Relaxed structures from a DFT study of an O vacancy holding one H in amorphous In-Ga-Zn oxide (In:Ga:Zn = 1:3:2)

They can include metastable forms and reference structures, such as a clean host or a free molecule. Learned potentials proposed many of the starting structures, and made any amorphous part.

A periodic cell (Ga36HIn12O95Zn24, charge +1), relaxed in r2SCAN:
168
Lattice="12.7676 0 0 0 12.7676 0 0 0 12.7676" pbc="T T T"
In 3.183 2.391 0.017
Ga 2.521 5.991 0.026
O 3.394 0.189 0.223
O 8.826 6.425 0.241
O 3.627 4.498 0.27
O 11.256 0.377 0.436
Ga 8.934 3.962 0.544
O 5.604 6.654 0.471
Ga 7.292 7.469 0.518
O 4.205 9.536 0.47
In 12.473 4.373 0.624
O 7.21 9.386 0.907
O 8.595 2.055 0.964
Zn 9.35 0.299 1.061
Ga 6.764 2.29 1.065
O 0.505 8.47 1.057
Ga 2.369 9.203 1.086
Ga 11.716 9.455 1.228
Ga 8.823 10.228 1.208
Ga 12.523 1.409 1.255
O 11.595 6.313 1.335
O 6.793 4.12 1.363
O 2.715 7.365 1.411
Ga 5.039 12.579 1.43
O 9.987 8.815 1.466
Zn 2.247 12.184 1.516
O 1.317 5.286 1.725
Zn 5.501 9.559 1.882
O 2.592 2.642 2.025
O 11.915 2.922 2.123
Ga 0.496 6.931 2.122
Zn 4.466 6.889 2.068
O 6.068 1.131 2.258
O 9.431 4.462 2.33
In 9.637 6.644 2.255
O 0.781 0.34 2.356
O 7.488 6.999 2.473
O 2.284 10.479 2.484
O 8.89 11.572 2.493
Ga 2.716 4.352 2.579
O 3.679 0.206 2.833
O 5.559 11.227 2.773
Zn 6.554 5.14 2.893
O 11.813 10.284 2.854
O 4.311 5.226 3.091
Ga 10.603 3.45 3.333
O 5.21 8.263 3.319
Zn 2.126 1.512 3.528
In 0.703 11.271 3.726
O 0.182 7.582 3.841
Zn 7.252 11.289 3.942
Zn 10.233 11.401 3.913
Zn 5.227 1.444 4.033
Zn 11.279 8.6 4.02
Ga 4.034 11.676 4.091
O 9.934 7.196 4.212
Ga 6.874 7.672 4.161
O 10.096 1.937 4.306
H 7.155 2.175 4.288
O 1.917 4.659 4.253
O 11.474 4.443 4.643
O 7.684 9.322 4.566
O 6.712 5.764 4.662
Zn 3.505 5.745 4.801
O 2.914 7.588 4.795
O 11.872 12.201 4.772
O 3.732 2.295 4.892
O 2.232 12.297 4.92
Ga 8.409 1.562 5
O 0.724 2.096 5.04
Ga 0.457 3.967 5.044
Ga 4.351 8.661 4.959
O 8.55 12.39 5.028
O 5.523 12.465 5.066
O 10.554 9.922 5.239
Ga 1.23 8.111 5.274
O 3.83 10.335 5.365
Zn 10.021 5.71 5.507
O 0.937 9.953 5.523
In 11.62 1.251 5.67
O 5.751 7.919 5.856
O 8.757 4.268 6
Zn 2.346 1.149 6.133
In 9.027 8.865 6.127
Ga 6.988 4.705 6.156
Ga 4.037 3.341 6.441
O 5.885 3.219 6.579
O 3.527 5.142 6.634
In 11.901 10.932 6.575
Ga 2.321 11.098 6.551
O 0.608 4.513 6.834
Ga 5.271 11.967 6.842
O 8.458 1.571 6.887
O 9.68 7.096 6.907
O 1.067 7.337 6.935
Ga 8.732 12.336 6.915
O 3.569 12.535 7.249
O 10.6 12.574 7.214
O 11.402 2.322 7.418
Ga 1.912 5.744 7.37
O 0.833 12.124 7.403
O 2.842 2.443 7.539
Zn 9.406 3.292 7.58
Ga 5.881 7.428 7.598
O 8.78 10.474 7.556
O 6.563 5.721 7.664
O 6.947 12.303 7.654
O 5.312 10.326 7.77
Zn 6.705 1.886 7.948
O 11.728 9.431 7.961
O 2.376 9.895 8.048
Ga 12.26 3.798 8.072
Zn 0.742 8.751 8.338
O 10.645 4.685 8.396
Ga 7.069 10.432 8.433
O 4.312 7.616 8.521
O 7.139 8.492 8.467
Ga 3.999 9.442 8.789
Zn 10.937 0.924 8.882
In 10.201 6.727 8.852
O 7.748 3.338 8.963
In 3.501 1.237 9.08
Zn 10.331 10.101 9.105
O 1.939 5.737 9.185
Ga 1.062 12.063 9.234
Ga 7.017 5.011 9.348
O 5.489 1.341 9.38
O 0.028 3.639 9.826
Zn 3.815 6.13 9.773
O 8.35 6.168 9.856
O 9.659 8.51 9.951
O 10.154 11.934 9.96
O 2.719 12.273 9.982
O 12.731 0.717 10.056
O 10.138 2.284 10.061
Ga 7.91 7.968 10.086
O 0.059 10.872 10.144
O 0.761 8.148 10.234
O 7.416 10.75 10.224
O 5.454 5.127 10.306
Zn 10.93 4.052 10.442
Ga 0.644 6.303 10.404
O 11.5 6.201 10.477
O 4.513 9.768 10.53
Ga 8.414 2.555 10.563
Ga 0.789 2.266 10.758
O 2.623 2.278 10.751
Ga 8.555 12.003 10.889
O 7.809 0.883 10.996
Zn 5.882 0.855 11.205
O 3.264 6.954 11.421
Ga 0.492 9.541 11.359
O 6.775 8.19 11.488
In 11.603 12.058 11.486
In 3.59 11.265 11.645
O 7.833 3.839 11.756
Zn 4.682 8.12 11.837
Zn 6.424 10.184 11.819
O 0.924 5.481 11.993
Zn 10.547 6.378 12.157
In 5.666 4.645 12.33
O 11.744 10.115 12.307
O 10.591 4.273 12.377
O 1.846 10.3 12.367
O 5.668 11.96 12.429
O 5.41 2.325 12.492
O 0.595 2.423 12.632
O 9.037 11.496 12.6

A periodic cell (Ga36HIn12O95Zn24, charge +1), relaxed in HSE06:
168
Lattice="12.7676 0 0 0 12.7676 0 0 0 12.7676" pbc="T T T"
In 3.207 2.389 0.017
Ga 2.519 5.99 0.016
O 3.395 0.186 0.233
O 8.839 6.476 0.238
O 3.625 4.497 0.256
O 11.264 0.372 0.421
Ga 8.969 3.909 0.543
O 5.614 6.653 0.474
Ga 7.293 7.478 0.516
O 4.208 9.534 0.486
In 12.479 4.372 0.623
O 7.218 9.384 0.91
O 8.586 2.036 0.977
Zn 9.359 0.283 1.057
Ga 6.759 2.296 1.066
O 0.502 8.47 1.063
Ga 2.371 9.202 1.092
Ga 12.519 1.41 1.247
Ga 11.73 9.47 1.237
Ga 8.831 10.22 1.205
O 11.595 6.304 1.332
O 6.768 4.113 1.364
O 2.712 7.364 1.393
Ga 5.039 12.579 1.435
O 10.008 8.83 1.481
Zn 2.247 12.188 1.531
O 1.313 5.29 1.717
Zn 5.513 9.57 1.888
O 2.601 2.646 2.01
O 11.902 2.919 2.107
Ga 0.486 6.929 2.117
Zn 4.459 6.898 2.064
In 9.631 6.636 2.242
O 6.046 1.145 2.252
O 9.436 4.45 2.313
O 0.776 0.349 2.353
O 7.488 6.997 2.474
O 2.265 10.478 2.479
O 8.902 11.556 2.495
Ga 2.711 4.355 2.565
O 3.679 0.196 2.838
O 5.568 11.237 2.781
Zn 6.551 5.151 2.885
O 11.831 10.296 2.86
O 4.293 5.234 3.083
Ga 10.606 3.449 3.33
O 5.216 8.265 3.319
Zn 2.124 1.521 3.521
In 0.711 11.273 3.737
O 0.19 7.586 3.836
Zn 7.277 11.273 3.93
Zn 10.256 11.386 3.907
Zn 5.215 1.438 4.039
Zn 11.278 8.589 4.015
Ga 4.039 11.683 4.107
O 1.9 4.645 4.234
O 9.946 7.176 4.187
Ga 6.874 7.666 4.162
O 10.095 1.945 4.315
H 7.167 2.184 4.282
O 11.475 4.434 4.637
O 7.695 9.3 4.583
O 6.715 5.768 4.661
Zn 3.466 5.748 4.789
O 2.913 7.596 4.795
O 11.883 12.205 4.782
O 3.718 2.291 4.9
O 2.235 12.29 4.924
Ga 8.411 1.554 5.003
O 0.715 2.094 5.047
Ga 0.452 3.961 5.046
Ga 4.354 8.66 4.955
O 8.549 12.391 5.027
O 5.507 12.473 5.082
O 10.569 9.916 5.242
Ga 1.231 8.118 5.271
O 3.832 10.331 5.36
Zn 10.019 5.717 5.509
O 0.941 9.956 5.525
In 11.615 1.253 5.662
O 5.744 7.918 5.856
O 8.746 4.287 6.02
Zn 2.35 1.139 6.141
In 9.044 8.874 6.13
Ga 6.978 4.717 6.156
Ga 4.024 3.341 6.442
O 5.871 3.235 6.574
O 3.494 5.131 6.62
In 11.906 10.945 6.572
Ga 2.325 11.093 6.557
O 0.595 4.511 6.832
O 8.445 1.566 6.886
O 9.707 7.12 6.908
O 1.066 7.338 6.926
Ga 5.266 11.96 6.852
Ga 8.728 12.333 6.91
O 10.593 12.574 7.209
O 3.568 12.524 7.256
O 11.402 2.316 7.405
Ga 1.892 5.742 7.37
O 0.842 12.118 7.411
O 8.781 10.47 7.549
O 2.859 2.428 7.552
Zn 9.398 3.291 7.583
Ga 5.879 7.439 7.596
O 6.949 12.283 7.643
O 6.544 5.727 7.665
O 5.313 10.324 7.78
Zn 6.694 1.91 7.944
O 11.747 9.474 7.966
Ga 12.25 3.789 8.066
O 2.386 9.895 8.053
Zn 0.745 8.755 8.336
O 10.646 4.684 8.39
Ga 7.074 10.433 8.43
O 4.324 7.624 8.536
O 7.134 8.496 8.47
Ga 4.004 9.446 8.799
Zn 10.944 0.924 8.878
In 10.176 6.707 8.852
O 7.73 3.345 8.973
In 3.506 1.241 9.093
Zn 10.322 10.09 9.097
O 1.924 5.746 9.182
Ga 1.073 12.064 9.237
Ga 6.997 5.015 9.343
O 5.486 1.326 9.373
O 0.028 3.618 9.813
Zn 3.81 6.131 9.773
O 8.329 6.17 9.843
O 9.65 8.494 9.932
O 10.123 2.297 10.031
O 10.166 11.927 9.976
O 2.725 12.286 9.989
O 12.738 0.715 10.059
Ga 7.901 7.969 10.086
O 0.744 8.151 10.238
O 7.425 10.757 10.217
O 0.086 10.885 10.167
O 5.452 5.115 10.323
Zn 10.941 4.047 10.439
Ga 0.633 6.31 10.404
O 11.493 6.197 10.465
O 4.504 9.784 10.541
Ga 8.41 2.556 10.559
Ga 0.79 2.263 10.763
O 2.622 2.265 10.768
Ga 8.565 12.002 10.89
O 7.82 0.881 10.99
Zn 5.895 0.856 11.204
O 3.27 6.95 11.419
Ga 0.501 9.543 11.366
O 6.772 8.201 11.488
In 11.618 12.056 11.48
In 3.584 11.271 11.653
O 7.855 3.82 11.778
Zn 4.673 8.126 11.849
Zn 6.419 10.193 11.806
O 0.916 5.49 11.992
Zn 10.561 6.376 12.166
In 5.664 4.653 12.343
O 11.764 10.129 12.319
O 10.605 4.267 12.377
O 1.863 10.284 12.366
O 5.655 11.961 12.431
O 5.413 2.325 12.487
O 0.574 2.428 12.627
O 9.024 11.49 12.603

A periodic cell (Ga36In12O96Zn24), relaxed in r2SCAN:
168
Lattice="12.7676 0 0 0 12.7676 0 0 0 12.7676" pbc="T T T"
In 3.023 2.34 0.026
Ga 2.489 5.976 0.064
O 8.828 6.46 0.237
O 11.2 0.377 0.378
O 3.528 4.487 0.466
O 5.646 6.453 0.509
Ga 7.246 7.414 0.501
O 4.304 9.37 0.544
Ga 9.013 3.969 0.579
In 12.469 4.382 0.652
O 7.236 9.348 0.875
Zn 9.191 0.302 1.019
O 0.536 8.482 1.051
Ga 2.433 9.194 1.065
Ga 8.856 10.177 1.14
Ga 12.481 1.39 1.195
Ga 11.772 9.475 1.201
O 11.595 6.354 1.339
O 7.063 0.597 1.419
O 9.089 2.229 1.421
O 10.056 8.808 1.448
Ga 5.539 12.434 1.43
O 2.696 7.345 1.455
Zn 2.419 12.29 1.487
O 6.729 3.903 1.553
O 1.279 5.286 1.755
Zn 5.574 9.55 1.933
Zn 4.481 6.896 2.039
Ga 7.331 2.255 2.068
O 2.496 2.614 2.087
O 11.959 2.911 2.139
Ga 0.522 6.953 2.118
O 0.77 0.337 2.285
In 9.626 6.716 2.267
O 4.071 0.202 2.405
O 9.443 4.589 2.358
O 2.341 10.537 2.385
Ga 2.754 4.35 2.533
O 7.471 6.997 2.494
O 9.009 11.449 2.488
O 11.899 10.292 2.834
Zn 6.49 5.159 2.912
O 5.803 11.176 2.908
O 4.311 5.261 3.137
Ga 10.57 3.426 3.253
O 5.216 8.258 3.345
Zn 1.901 1.564 3.542
In 0.8 11.338 3.633
O 0.224 7.62 3.843
Zn 10.396 11.398 3.821
O 7.133 2.243 3.937
Zn 7.514 11.138 3.878
Zn 11.324 8.616 3.984
Ga 4.184 11.964 4.001
O 1.901 4.731 4.234
O 9.962 7.242 4.242
Ga 6.853 7.653 4.196
O 10.119 1.954 4.321
O 11.434 4.45 4.596
O 7.734 9.254 4.602
O 2.375 12.573 4.569
O 6.7 5.79 4.701
O 11.952 12.243 4.741
Zn 5.441 1.895 4.799
Zn 3.446 5.846 4.778
O 2.948 7.712 4.848
Ga 4.378 8.808 4.946
Ga 8.458 1.519 4.974
O 3.642 2.471 4.976
Ga 0.428 4.048 5.009
O 8.583 12.373 5.011
O 0.693 2.173 5.086
O 5.495 12.728 5.14
O 10.615 9.944 5.211
Ga 1.252 8.201 5.259
O 3.911 10.53 5.285
Zn 10.04 5.692 5.486
O 1.046 10.072 5.472
In 11.628 1.283 5.668
O 5.713 7.975 5.883
O 8.736 4.283 6.03
Zn 2.434 1.198 6.111
In 9.127 8.823 6.096
Ga 6.974 4.713 6.164
O 5.813 3.205 6.512
Ga 3.914 3.499 6.519
In 11.927 10.986 6.532
Ga 2.378 11.09 6.57
O 3.471 5.285 6.656
O 0.538 4.592 6.818
Ga 5.226 11.95 6.813
O 8.371 1.568 6.854
O 9.717 7.064 6.922
O 1 7.41 6.9
Ga 8.715 12.297 6.89
O 3.511 12.544 7.139
O 10.575 12.597 7.186
O 0.847 12.151 7.315
O 11.34 2.352 7.41
Ga 1.832 5.83 7.374
O 8.776 10.436 7.529
O 2.801 2.506 7.594
Zn 9.353 3.289 7.597
Ga 5.826 7.407 7.599
O 6.935 12.241 7.617
O 6.467 5.673 7.69
O 5.261 10.325 7.776
O 11.718 9.514 7.94
Zn 6.691 1.851 7.983
Ga 12.2 3.837 8.049
O 2.386 9.856 8.011
Zn 0.704 8.788 8.325
O 10.571 4.68 8.425
Ga 7.045 10.402 8.399
O 7.091 8.472 8.465
O 4.305 7.592 8.603
Ga 3.982 9.42 8.822
Zn 10.886 0.939 8.869
In 10.13 6.708 8.891
O 7.701 3.323 9.007
Zn 10.268 10.092 9.063
In 3.506 1.423 9.185
O 1.906 5.762 9.181
Ga 1.032 12.167 9.16
O 5.5 1.293 9.383
Ga 6.929 4.988 9.399
O 12.73 3.704 9.801
Zn 3.801 6.05 9.824
O 2.733 12.343 9.767
O 8.266 6.16 9.866
O 9.589 8.513 9.94
O 10.122 11.92 9.939
O 12.686 0.774 9.973
O 10.099 2.281 10.071
Ga 7.837 7.967 10.099
O 0.13 10.94 10.14
O 0.692 8.142 10.178
O 7.371 10.707 10.208
O 5.401 5.014 10.401
Ga 0.606 6.299 10.404
Zn 10.882 4.066 10.451
O 11.46 6.227 10.488
Ga 8.383 2.527 10.606
O 4.438 9.815 10.557
Ga 0.72 2.32 10.723
O 2.527 2.485 10.691
Ga 8.516 11.958 10.875
O 7.782 0.847 11.027
Zn 5.87 0.966 11.333
Ga 0.507 9.54 11.309
O 3.224 6.913 11.439
O 6.667 8.153 11.482
In 3.427 11.406 11.528
In 11.598 12.066 11.455
Zn 6.223 10.16 11.728
Zn 4.631 8.067 11.845
O 7.846 3.743 11.88
O 0.889 5.507 12.005
Zn 10.589 6.423 12.215
O 1.959 10.1 12.249
O 11.775 10.121 12.272
O 5.08 2.309 12.405
O 10.608 4.312 12.377
O 5.418 11.916 12.372
In 5.631 4.358 12.469
O 2.632 0.261 12.568
O 0.506 2.471 12.589
O 9.038 11.466 12.57

A periodic cell (Ga36HIn12O95Zn24, net moment 1 μB), relaxed in r2SCAN:
168
Lattice="12.7676 0 0 0 12.7676 0 0 0 12.7676" pbc="T T T"
O 2.877 0.306 0.022
Ga 2.452 5.881 0.008
O 8.772 6.384 0.193
O 11.293 0.425 0.28
O 3.555 4.399 0.353
Ga 7.218 7.396 0.428
Ga 8.815 3.937 0.554
In 12.338 4.368 0.6
O 5.67 6.333 0.589
O 7.275 9.336 0.692
O 4.276 9.031 0.769
Zn 9.452 0.34 1.05
O 0.451 8.495 0.956
O 6.106 1.15 1.114
Ga 2.353 9.167 1.085
Ga 12.535 1.388 1.189
Ga 11.694 9.506 1.154
Ga 8.787 10.305 1.183
O 11.566 6.336 1.272
O 8.786 2.119 1.371
O 6.827 4.01 1.378
O 2.483 7.245 1.428
O 9.978 8.859 1.405
Ga 5.514 12.291 1.635
O 1.208 5.142 1.712
Zn 2.537 12.321 1.703
Zn 4.361 7.081 1.924
Zn 5.71 9.56 1.913
Ga 0.526 6.928 2.022
Ga 7.076 2.323 2.098
O 11.9 2.883 2.098
O 2.836 2.543 2.209
In 9.595 6.708 2.208
O 0.822 0.408 2.315
O 9.431 4.541 2.311
O 7.486 7.133 2.42
O 2.24 10.518 2.352
O 9.267 11.641 2.357
Ga 2.684 4.365 2.538
Zn 6.322 5.371 2.622
O 6.455 11.136 2.638
O 11.894 10.25 2.818
O 4.186 0.022 2.87
O 4.226 5.331 3.024
Zn 4.52 2.039 3.262
Ga 10.549 3.426 3.253
O 5.214 8.299 3.313
Zn 1.774 1.596 3.689
In 0.755 11.292 3.654
O 0.201 7.55 3.775
H 7.322 1.861 3.867
Zn 11.328 8.6 3.916
Zn 10.33 11.352 3.883
O 1.884 4.642 4.242
O 9.93 7.254 4.183
Ga 6.831 7.693 4.158
O 10.123 1.911 4.262
O 6.622 5.846 4.513
Zn 7.105 11.147 4.469
O 11.408 4.463 4.567
O 2.141 12.598 4.643
O 2.886 7.614 4.718
O 7.701 9.247 4.696
Ga 4.019 12.184 4.722
Zn 3.477 5.781 4.77
O 11.932 12.204 4.776
Ga 8.474 1.34 4.874
O 3.563 2.205 4.93
Ga 4.283 8.753 4.869
Ga 0.376 4.062 5.04
O 8.701 12.229 5.059
O 0.603 2.201 5.175
Ga 1.214 8.118 5.215
O 10.677 9.883 5.225
O 3.632 10.38 5.179
Zn 10.044 5.714 5.418
O 5.77 12.305 5.384
O 0.964 9.981 5.525
In 11.567 1.246 5.673
O 8.687 4.361 5.904
O 5.61 7.982 5.855
Ga 6.92 4.818 5.988
In 9.177 8.763 6.072
O 5.817 3.355 6.302
Zn 2.181 1.099 6.396
Ga 3.952 3.309 6.382
O 3.44 5.137 6.595
Ga 2.36 10.93 6.583
In 11.962 10.944 6.565
O 8.446 1.571 6.719
O 0.45 4.62 6.835
O 3.535 12.404 6.757
O 9.868 7.041 6.89
O 1.078 7.383 6.899
Ga 8.846 12.214 6.948
O 10.657 12.582 7.225
O 0.931 12.201 7.339
Ga 5.361 12.294 7.283
O 11.278 2.368 7.39
Zn 9.319 3.312 7.418
Ga 1.851 5.755 7.351
Zn 6.724 2.087 7.541
O 8.92 10.304 7.536
O 2.88 2.471 7.641
O 6.502 5.749 7.568
Ga 5.791 7.446 7.561
O 7.249 12.162 7.833
O 5.303 10.502 7.959
Ga 12.101 3.86 8.05
O 11.824 9.561 8.059
O 2.402 9.892 8.136
O 5.356 1.08 8.359
O 10.441 4.63 8.443
O 7.102 8.45 8.418
Zn 0.771 8.73 8.356
Ga 7.148 10.355 8.411
O 4.308 7.658 8.614
Zn 10.867 0.955 8.864
O 7.62 3.317 8.871
In 10.095 6.681 8.878
Ga 4.045 9.491 8.874
Zn 10.277 10.017 9.098
Ga 6.912 5.009 9.245
O 1.874 5.757 9.166
Ga 1.2 12.274 9.174
In 3.787 1.79 9.457
O 12.58 3.735 9.814
Zn 3.758 6.092 9.761
O 8.23 6.136 9.829
O 2.901 12.597 9.796
O 12.695 0.814 9.932
O 10.13 11.887 9.937
O 9.57 8.45 9.972
O 9.975 2.175 10.091
Ga 7.8 7.95 10.086
O 5.361 5.032 10.221
O 0.714 8.134 10.227
O 0.382 11.046 10.23
O 7.471 10.546 10.251
Zn 10.696 3.988 10.432
Ga 0.555 6.286 10.39
Ga 8.211 2.441 10.45
O 11.427 6.22 10.463
O 4.438 9.847 10.644
Ga 0.621 2.377 10.701
O 2.387 2.664 10.662
O 7.548 0.764 10.813
Ga 8.494 11.956 10.826
Ga 0.563 9.554 11.343
O 6.565 8.023 11.426
In 11.66 12.088 11.366
O 4.869 2.343 11.491
O 3.252 6.846 11.451
In 3.434 11.498 11.531
O 7.725 3.663 11.747
Zn 4.539 8.149 11.787
Zn 6.317 10.116 11.765
Zn 6.004 0.873 11.935
O 0.846 5.452 11.972
Zn 10.504 6.391 12.145
In 5.619 4.379 12.247
O 11.784 10.168 12.22
O 2.058 10.092 12.253
O 10.468 4.244 12.351
O 0.567 2.477 12.607
O 8.886 11.611 12.577
O 5.388 11.739 12.556
In 2.993 2.385 12.684

A periodic cell (Ga36HIn12O95Zn24, net moment 1 μB), relaxed in HSE06:
168
Lattice="12.7676 0 0 0 12.7676 0 0 0 12.7676" pbc="T T T"
O 2.881 0.311 0.022
Ga 2.446 5.878 0.005
O 8.786 6.418 0.191
O 11.31 0.427 0.268
O 3.551 4.394 0.336
Ga 7.222 7.398 0.428
Ga 8.834 3.914 0.552
In 12.344 4.375 0.594
O 5.685 6.323 0.597
O 7.285 9.337 0.693
O 4.275 9.019 0.784
Zn 9.469 0.328 1.049
O 0.454 8.501 0.965
O 6.165 1.111 1.124
Ga 2.354 9.169 1.093
Ga 12.539 1.399 1.179
Ga 11.707 9.517 1.162
Ga 8.803 10.298 1.172
O 11.573 6.334 1.271
O 8.803 2.116 1.379
O 6.827 3.998 1.377
O 2.475 7.245 1.421
O 9.997 8.867 1.407
Ga 5.518 12.283 1.644
O 1.213 5.146 1.694
Zn 2.53 12.342 1.712
Zn 4.355 7.076 1.918
Zn 5.726 9.533 1.918
Ga 0.527 6.93 2.019
Ga 7.091 2.32 2.09
O 11.894 2.891 2.079
O 2.842 2.545 2.205
In 9.595 6.705 2.198
O 0.813 0.421 2.314
O 9.439 4.541 2.296
O 2.222 10.531 2.343
O 7.491 7.135 2.422
O 9.268 11.629 2.352
Ga 2.679 4.361 2.526
Zn 6.322 5.37 2.614
O 6.427 11.119 2.654
O 11.903 10.26 2.824
O 4.189 0.022 2.87
O 4.212 5.328 3.017
Ga 10.555 3.43 3.246
Zn 4.512 2.037 3.278
O 5.216 8.284 3.323
Zn 1.768 1.601 3.693
In 0.755 11.299 3.656
O 0.208 7.56 3.77
H 7.318 1.869 3.879
Zn 11.327 8.599 3.914
Zn 10.337 11.351 3.88
O 1.859 4.636 4.219
O 9.938 7.246 4.161
Ga 6.833 7.683 4.16
O 10.123 1.923 4.267
O 6.628 5.843 4.511
Zn 7.107 11.139 4.469
O 11.404 4.461 4.562
O 2.146 12.594 4.63
O 2.881 7.617 4.73
O 7.7 9.226 4.722
Ga 4.016 12.159 4.713
Zn 3.436 5.777 4.755
O 11.936 12.211 4.782
Ga 8.478 1.342 4.874
O 3.544 2.217 4.941
Ga 4.285 8.741 4.873
Ga 0.366 4.06 5.041
O 8.698 12.235 5.057
O 0.585 2.202 5.172
Ga 1.212 8.126 5.215
O 10.682 9.883 5.228
O 3.627 10.365 5.178
Zn 10.037 5.724 5.418
O 5.758 12.289 5.383
O 0.963 9.987 5.522
In 11.56 1.249 5.668
O 8.675 4.383 5.926
O 5.604 7.977 5.863
Ga 6.909 4.827 5.994
In 9.187 8.775 6.077
O 5.802 3.369 6.31
Zn 2.203 1.094 6.386
Ga 3.941 3.315 6.39
O 3.405 5.13 6.584
Ga 2.359 10.923 6.585
In 11.964 10.957 6.558
O 8.435 1.574 6.713
O 3.534 12.389 6.747
O 0.44 4.617 6.835
O 9.877 7.063 6.893
O 1.064 7.385 6.892
Ga 8.843 12.215 6.94
O 10.651 12.585 7.217
O 0.937 12.191 7.346
Ga 5.359 12.285 7.276
O 11.275 2.366 7.38
Zn 9.312 3.312 7.421
Ga 1.83 5.759 7.351
Zn 6.711 2.093 7.54
O 8.915 10.307 7.532
O 2.893 2.458 7.649
O 6.484 5.754 7.574
Ga 5.791 7.455 7.567
O 7.249 12.156 7.818
Ga 12.094 3.853 8.047
O 5.306 10.505 7.971
O 11.836 9.599 8.058
O 2.412 9.885 8.132
O 5.349 1.067 8.355
O 10.445 4.632 8.437
O 7.093 8.459 8.429
Zn 0.768 8.738 8.355
Ga 7.149 10.362 8.417
O 4.316 7.667 8.627
Zn 10.876 0.957 8.864
O 7.601 3.318 8.88
In 10.077 6.669 8.873
Ga 4.049 9.496 8.882
Zn 10.273 10.013 9.089
Ga 6.897 5.009 9.245
O 1.861 5.772 9.163
Ga 1.201 12.269 9.177
In 3.784 1.762 9.452
O 12.581 3.711 9.802
Zn 3.754 6.097 9.767
O 8.217 6.138 9.815
O 2.898 12.585 9.806
O 12.699 0.808 9.934
O 10.139 11.887 9.949
O 9.562 8.439 9.952
O 9.96 2.187 10.069
Ga 7.795 7.946 10.085
O 5.363 5.032 10.238
O 0.702 8.146 10.232
O 7.475 10.562 10.25
O 0.394 11.056 10.251
Ga 8.204 2.443 10.45
Zn 10.706 3.983 10.429
O 11.424 6.224 10.446
Ga 0.549 6.302 10.39
O 4.434 9.858 10.649
Ga 0.628 2.37 10.698
O 2.396 2.631 10.66
O 7.557 0.766 10.823
Ga 8.503 11.962 10.829
O 6.57 8.033 11.431
Ga 0.574 9.561 11.351
In 11.666 12.082 11.367
O 4.875 2.342 11.507
O 3.254 6.843 11.458
In 3.431 11.5 11.542
O 7.735 3.657 11.757
Zn 4.529 8.16 11.79
Zn 6.321 10.123 11.763
Zn 6.011 0.87 11.95
O 0.839 5.463 11.966
Zn 10.519 6.392 12.146
O 11.805 10.18 12.233
O 10.478 4.249 12.349
In 5.621 4.376 12.253
O 2.073 10.084 12.255
O 0.567 2.485 12.598
O 8.898 11.606 12.573
O 5.374 11.733 12.569
In 3.005 2.382 12.675
